Relaxed structures: Fe3Si4

Films of Fe3Si4 with (010) faces were cut to different thicknesses. Each has the bulk's composition, and bare surfaces. The in-plane lattice was held at the bulk's, and all atoms relaxed.

Fe3Si4 (C2/m), spin-polarized, relaxed in r2SCAN:
{"group": "C2/m", "cell": {"a": 11.039, "b": 3.696, "c": 4.683, "beta": 106.36}, "sites": [["Fe", "2a", 0, 0, 0], ["Fe", "4i", 0.2089, 0, 0.3467], ["Si", "4i", 0.0638, 0.5, 0.3328], ["Si", "4i", 0.1797, 0, 0.8297]]}

Fe3Si4 (C2/m), spin-polarized, relaxed in r2SCAN+rVV10:
{"group": "C2/m", "cell": {"a": 11.011, "b": 3.687, "c": 4.677, "beta": 106.43}, "sites": [["Fe", "2a", 0, 0, 0], ["Fe", "4i", 0.2091, 0, 0.3462], ["Si", "4i", 0.0637, 0.5, 0.3325], ["Si", "4i", 0.1794, 0, 0.829]]}

The (010) surface of Fe3Si4 (C2/m), 3.6 Å film, spin-polarized, relaxed in r2SCAN:
14
Lattice="10.7065 -0.026 0 -0.6762 4.6342 0 0 0 14.8023" pbc="T T F"
Fe 7.496 1.629 6.395
Fe 5.015 2.304 6.357
Fe 2.535 2.979 6.395
Si 3.427 0.683 6.634
Si 6.604 3.926 6.634
Si 9.852 1.21 6.698
Si 0.178 3.398 6.698
Si 5.87 1.068 8.104
Si 4.16 3.54 8.104
Si 1.589 1.622 8.169
Si 8.442 2.987 8.169
Fe 0 0 8.445
Fe 8.226 0.649 8.408
Fe 1.804 3.959 8.408

The (010) surface of Fe3Si4 (C2/m), 3.6 Å film, spin-polarized, relaxed in PBEsol:
14
Lattice="10.4473 -0.0001 0 -0.6488 4.5926 0 0 0 14.8023" pbc="T T F"
Fe 4.899 2.296 6.305
Fe 7.351 1.652 6.409
Fe 2.447 2.941 6.409
Si 3.29 0.679 6.576
Si 6.508 3.913 6.576
Si 9.628 1.152 6.73
Si 0.171 3.441 6.73
Si 5.719 1.145 8.073
Si 4.08 3.448 8.073
Si 1.609 1.617 8.226
Si 8.19 2.975 8.226
Fe 7.995 0.644 8.393
Fe 1.803 3.948 8.393
Fe 0 0 8.497

The (010) surface of Fe3Si4 (C2/m), 3.6 Å film, spin-polarized, relaxed in r2SCAN+rVV10:
14
Lattice="10.6746 -0.024 0 -0.6734 4.6277 0 0 0 14.8023" pbc="T T F"
Fe 5.001 2.302 6.344
Fe 7.477 1.631 6.395
Fe 2.524 2.973 6.395
Si 3.415 0.68 6.628
Si 6.586 3.924 6.628
Si 9.83 1.202 6.7
Si 0.171 3.402 6.7
Si 5.845 1.076 8.103
Si 4.156 3.527 8.103
Si 1.585 1.622 8.175
Si 8.416 2.982 8.175
Fe 8.198 0.647 8.408
Fe 1.803 3.957 8.408
Fe 0 0 8.458

The (010) surface of Fe3Si4 (C2/m), 5.4 Å film, spin-polarized, relaxed in r2SCAN (doubtful):
21
Lattice="10.7065 -0.026 0 -0.6762 4.6342 0 0 0 16.6046" pbc="T T F"
Fe 7.433 1.688 6.38
Fe 2.597 2.92 6.38
Fe 5.015 2.304 6.513
Si 3.432 0.64 6.58
Si 9.806 1.212 6.63
Si 0.224 3.396 6.63
Si 6.598 3.968 6.58
Fe 0 0 8.302
Fe 8.225 0.626 8.302
Si 5.881 1.029 8.302
Si 1.667 1.552 8.302
Si 8.363 3.056 8.302
Si 4.149 3.579 8.302
Fe 1.806 3.982 8.302
Si 3.432 0.64 10.024
Si 9.806 1.212 9.975
Si 0.224 3.396 9.975
Si 6.598 3.968 10.024
Fe 5.015 2.304 10.092
Fe 7.433 1.688 10.225
Fe 2.597 2.92 10.225

The (010) surface of Fe3Si4 (C2/m), 5.4 Å film, spin-polarized, relaxed in PBEsol:
21
Lattice="10.4473 -0.0001 0 -0.6488 4.5926 0 0 0 16.6046" pbc="T T F"
Fe 7.212 1.768 6.438
Fe 4.899 2.296 6.44
Fe 2.586 2.825 6.438
Si 3.47 0.563 6.545
Si 6.329 4.029 6.545
Si 9.512 1.231 6.671
Si 0.286 3.362 6.671
Fe 0 0 8.302
Fe 7.937 0.647 8.302
Si 5.603 1.185 8.302
Si 1.693 1.519 8.302
Si 8.106 3.073 8.302
Si 4.196 3.407 8.302
Fe 1.862 3.945 8.302
Si 9.512 1.231 9.934
Si 0.286 3.362 9.934
Si 3.47 0.563 10.06
Si 6.329 4.029 10.06
Fe 7.212 1.768 10.167
Fe 4.899 2.296 10.165
Fe 2.586 2.825 10.167

The (010) surface of Fe3Si4 (C2/m), 5.4 Å film, spin-polarized, relaxed in r2SCAN+rVV10:
21
Lattice="10.6746 -0.024 0 -0.6734 4.6277 0 0 0 16.6046" pbc="T T F"
Fe 7.415 1.63 6.386
Fe 2.586 2.974 6.386
Si 3.33 0.693 6.545
Si 9.792 1.195 6.545
Fe 5.001 2.302 6.55
Si 0.21 3.408 6.545
Si 6.672 3.911 6.545
Fe 0 0 8.302
Fe 8.298 0.585 8.302
Si 5.926 0.992 8.302
Si 1.628 1.629 8.302
Si 8.373 2.974 8.302
Si 4.075 3.612 8.302
Fe 1.703 4.019 8.302
Si 3.33 0.693 10.06
Si 9.792 1.195 10.059
Fe 5.001 2.302 10.055
Si 0.21 3.408 10.059
Si 6.672 3.911 10.06
Fe 7.415 1.63 10.218
Fe 2.586 2.974 10.218

The (010) surface of Fe3Si4 (C2/m), 7.2 Å film, spin-polarized, relaxed in r2SCAN:
28
Lattice="10.7065 -0.026 0 -0.6762 4.6342 0 0 0 18.4069" pbc="T T F"
Fe 7.414 1.596 6.387
Fe 5.015 2.304 6.376
Fe 2.617 3.013 6.387
Si 3.384 0.719 6.559
Si 9.776 1.264 6.558
Si 0.255 3.345 6.558
Si 6.646 3.889 6.559
Si 1.647 1.639 8.208
Si 8.383 2.969 8.208
Fe 0 0 8.259
Fe 8.33 0.566 8.301
Si 5.846 1.076 8.257
Si 4.184 3.532 8.257
Fe 1.7 4.042 8.301
Si 9.875 1.202 10.15
Fe 7.392 1.712 10.106
Fe 5.015 2.304 10.148
Fe 2.638 2.896 10.106
Si 0.155 3.406 10.15
Si 3.368 0.665 10.199
Si 6.662 3.943 10.199
Si 5.946 1.014 11.849
Si 1.631 1.585 11.848
Si 8.399 3.023 11.848
Si 4.084 3.594 11.849
Fe 0 0 12.031
Fe 8.308 0.683 12.02
Fe 1.722 3.926 12.02

The (010) surface of Fe3Si4 (C2/m), 7.2 Å film, spin-polarized, relaxed in PBEsol:
28
Lattice="10.4473 -0.0001 0 -0.6488 4.5926 0 0 0 18.4069" pbc="T T F"
Fe 7.193 1.675 6.491
Fe 4.899 2.296 6.468
Fe 2.606 2.917 6.491
Si 3.367 0.656 6.582
Si 9.491 1.256 6.585
Si 0.308 3.336 6.585
Si 6.431 3.937 6.582
Fe 0 0 8.167
Fe 8.026 0.582 8.315
Si 5.62 1.165 8.342
Si 1.618 1.58 8.267
Si 8.181 3.012 8.267
Si 4.178 3.427 8.342
Fe 1.772 4.01 8.315
Si 3.281 0.716 10.14
Si 9.726 1.131 10.064
Fe 7.32 1.714 10.091
Fe 2.478 2.879 10.091
Si 0.072 3.461 10.064
Si 6.517 3.876 10.14
Fe 4.899 2.296 10.24
Si 5.856 1.04 11.822
Si 1.532 1.641 11.824
Si 8.267 2.952 11.824
Si 3.943 3.552 11.822
Fe 0 0 11.939
Fe 8.154 0.621 11.916
Fe 1.645 3.972 11.916

The (010) surface of Fe3Si4 (C2/m), 7.2 Å film, spin-polarized, relaxed in r2SCAN+rVV10:
28
Lattice="10.6746 -0.024 0 -0.6734 4.6277 0 0 0 18.4069" pbc="T T F"
Fe 7.404 1.605 6.386
Fe 5.001 2.302 6.379
Fe 2.597 2.999 6.386
Si 3.376 0.709 6.563
Si 9.767 1.24 6.552
Si 0.234 3.364 6.552
Si 6.625 3.894 6.563
Si 1.637 1.636 8.218
Si 8.365 2.967 8.218
Fe 0 0 8.278
Fe 8.306 0.57 8.302
Si 5.835 1.074 8.252
Si 4.166 3.53 8.252
Fe 1.695 4.034 8.302
Fe 7.369 1.708 10.105
Fe 5.001 2.302 10.129
Fe 2.633 2.896 10.105
Si 3.364 0.666 10.189
Si 9.84 1.204 10.155
Si 0.161 3.4 10.155
Si 6.637 3.938 10.189
Si 1.625 1.592 11.844
Si 8.376 3.011 11.844
Si 5.908 1.038 11.855
Si 4.093 3.566 11.855
Fe 0 0 12.028
Fe 8.271 0.673 12.021
Fe 1.73 3.931 12.021

The (010) surface of Fe3Si4 (C2/m), 9.0 Å film, spin-polarized, relaxed in r2SCAN:
35
Lattice="10.7065 -0.026 0 -0.6762 4.6342 0 0 0 20.2092" pbc="T T F"
Fe 7.426 1.627 6.357
Fe 2.605 2.981 6.357
Si 3.368 0.687 6.541
Si 9.77 1.259 6.518
Fe 5.015 2.304 6.472
Si 0.26 3.349 6.518
Si 6.663 3.921 6.541
Fe 0 0 8.203
Si 5.919 1.02 8.244
Si 1.642 1.625 8.198
Si 8.388 2.983 8.198
Si 4.111 3.588 8.244
Fe 8.348 0.593 8.292
Fe 1.683 4.015 8.292
Si 3.319 0.689 10.105
Si 9.924 1.152 10.105
Fe 7.355 1.681 10.105
Fe 5.015 2.304 10.105
Fe 2.676 2.927 10.105
Si 0.106 3.456 10.105
Si 6.711 3.92 10.105
Fe 8.348 0.593 11.917
Fe 1.683 4.015 11.917
Fe 0 0 12.007
Si 5.919 1.02 11.965
Si 1.642 1.625 12.011
Si 8.388 2.983 12.011
Si 4.111 3.588 11.965
Si 3.368 0.687 13.669
Si 9.77 1.259 13.691
Fe 5.015 2.304 13.737
Si 0.26 3.349 13.691
Si 6.663 3.921 13.669
Fe 7.426 1.627 13.852
Fe 2.605 2.981 13.852

The (010) surface of Fe3Si4 (C2/m), 9.0 Å film, spin-polarized, relaxed in PBEsol (doubtful):
35
Lattice="10.4473 -0.0001 0 -0.6488 4.5926 0 0 0 20.2092" pbc="T T F"
Fe 4.899 2.296 6.418
Fe 7.226 1.696 6.475
Fe 2.572 2.896 6.475
Si 3.345 0.64 6.569
Si 9.517 1.245 6.609
Si 0.282 3.348 6.609
Si 6.453 3.953 6.569
Fe 0 0 8.219
Fe 8.038 0.617 8.33
Si 5.665 1.131 8.251
Si 1.63 1.566 8.286
Si 8.168 3.026 8.286
Si 4.134 3.461 8.251
Fe 1.761 3.975 8.33
Si 3.31 0.672 10.105
Si 9.704 1.14 10.105
Fe 7.215 1.728 10.105
Fe 4.899 2.296 10.105
Fe 2.583 2.864 10.105
Si 0.094 3.452 10.105
Si 6.488 3.92 10.105
Fe 8.038 0.617 11.879
Si 1.63 1.566 11.923
Si 8.168 3.026 11.923
Fe 1.761 3.975 11.879
Fe 0 0 11.99
Si 5.665 1.131 11.958
Si 4.134 3.461 11.958
Si 3.345 0.64 13.64
Si 9.517 1.245 13.6
Si 0.282 3.348 13.6
Si 6.453 3.953 13.64
Fe 7.226 1.696 13.734
Fe 2.572 2.896 13.734
Fe 4.899 2.296 13.792

The (010) surface of Fe3Si4 (C2/m), 9.0 Å film, spin-polarized, relaxed in r2SCAN+rVV10:
35
Lattice="10.6746 -0.024 0 -0.6734 4.6277 0 0 0 20.2092" pbc="T T F"
Fe 7.41 1.632 6.36
Fe 2.591 2.972 6.36
Si 3.362 0.682 6.548
Si 9.756 1.243 6.514
Fe 5.001 2.302 6.473
Si 0.245 3.361 6.514
Si 6.639 3.922 6.548
Fe 0 0 8.213
Si 5.899 1.024 8.247
Si 1.634 1.622 8.207
Si 8.368 2.982 8.207
Si 4.102 3.58 8.247
Fe 8.322 0.596 8.293
Fe 1.679 4.007 8.293
Si 3.314 0.683 10.105
Si 9.893 1.155 10.105
Fe 7.334 1.684 10.105
Fe 5.001 2.302 10.105
Fe 2.667 2.919 10.105
Si 0.109 3.449 10.105
Si 6.687 3.92 10.105
Fe 8.322 0.596 11.916
Fe 1.679 4.007 11.916
Fe 0 0 11.996
Si 5.899 1.024 11.962
Si 1.634 1.622 12.002
Si 8.368 2.982 12.002
Si 4.102 3.58 11.962
Si 3.362 0.682 13.662
Si 9.756 1.243 13.695
Fe 5.001 2.302 13.737
Si 0.245 3.361 13.695
Si 6.639 3.922 13.662
Fe 7.41 1.632 13.849
Fe 2.591 2.972 13.849
